Relaxed point defects in AlSnAgS4 (P4322)

Each is one defect in a periodic cell, named by the atoms that it adds and removes. Nearby atoms may have rearranged, and its site needn't be the most stable one. Unless it was free, the lattice is the bulk crystal's, which may come from another functional.

One S vacancy (Ag12Al12S47Sn12), relaxed in r2SCAN:
83
Lattice="7.4233 7.4233 0 -7.4233 0 -10.4974 -14.8467 0 10.4974" pbc="T T T"
Ag -1.886 5.586 -9.237
S -3.93 1.775 -7.928
S -7.289 1.772 -7.845
Sn -5.611 3.759 -7.805
S -3.904 5.677 -7.79
Al 1.801 7.414 -7.838
S 0.116 5.682 -7.725
Ag -9.418 1.915 -6.491
S -5.651 7.346 -5.45
S 1.811 7.305 -5.421
S -5.641 3.957 -5.26
S -1.746 3.978 -5.256
Al -7.42 5.694 -5.253
Al 0 5.677 -5.279
S -9.213 3.989 -5.196
Sn -3.696 5.689 -5.123
S -1.747 7.336 -5.071
Ag -12.969 1.903 -3.937
Ag -5.459 1.866 -3.888
Sn -0.968 3.26 -2.863
S -0.065 5.681 -2.86
S -7.552 5.673 -2.81
S -10.935 5.643 -2.664
S -3.427 5.64 -2.67
S -3.297 1.728 -2.648
S -10.896 1.787 -2.584
Sn -9.162 3.7 -2.632
Al -9.246 7.403 -2.637
Al -1.797 7.355 -2.628
S -14.995 1.749 -2.476
S -7.51 1.756 -2.461
Ag -5.513 5.609 -1.4
Ag -13.028 5.567 -1.314
Ag 1.767 5.543 -1.217
S -1.643 0.136 -0.287
S -16.639 0.107 -0.198
S -9.171 0.091 -0.18
S -1.613 3.426 -0.158
Sn -3.633 1.824 -0.107
S -16.643 3.487 -0.082
S -9.18 3.471 -0.061
Sn -11.124 1.731 -0.022
Sn -18.568 1.754 -0.011
Al -14.856 1.759 -0.018
Al -7.39 1.765 -0.038
S -13.087 3.476 0.027
S -5.608 3.515 -0.005
S 1.741 3.451 0.093
S -20.529 0.13 0.199
S -13.092 0.11 0.17
S -5.584 0.145 0.159
Al -0.001 1.776 0.371
Ag -9.285 5.537 1.292
Ag -1.871 5.46 1.27
S -14.775 1.766 2.426
S -7.289 1.785 2.413
S -3.909 1.807 2.5
Al -13.099 0.027 2.621
Al -5.619 0.016 2.61
S -11.383 1.783 2.554
Sn -13.13 3.704 2.591
Sn -5.642 3.734 2.578
S -11.36 5.623 2.649
S -3.934 5.689 2.68
S -7.31 5.673 2.796
S 0.12 5.664 2.791
Ag -9.293 1.871 3.873
Ag -16.736 1.874 3.966
S -5.703 7.38 5.132
S -13.094 3.888 5.176
S -5.652 3.964 5.178
Sn -11.164 5.602 5.203
Al -7.418 5.667 5.238
S -9.202 3.92 5.276
Sn -3.74 5.709 5.268
S -9.223 7.282 5.437
S -1.794 7.345 5.423
Ag -13.458 1.908 6.823
S -7.592 5.654 7.683
Sn -9.229 3.64 7.839
S -11.029 5.499 7.819
Al -9.437 7.17 7.843
S -11.043 1.757 7.908
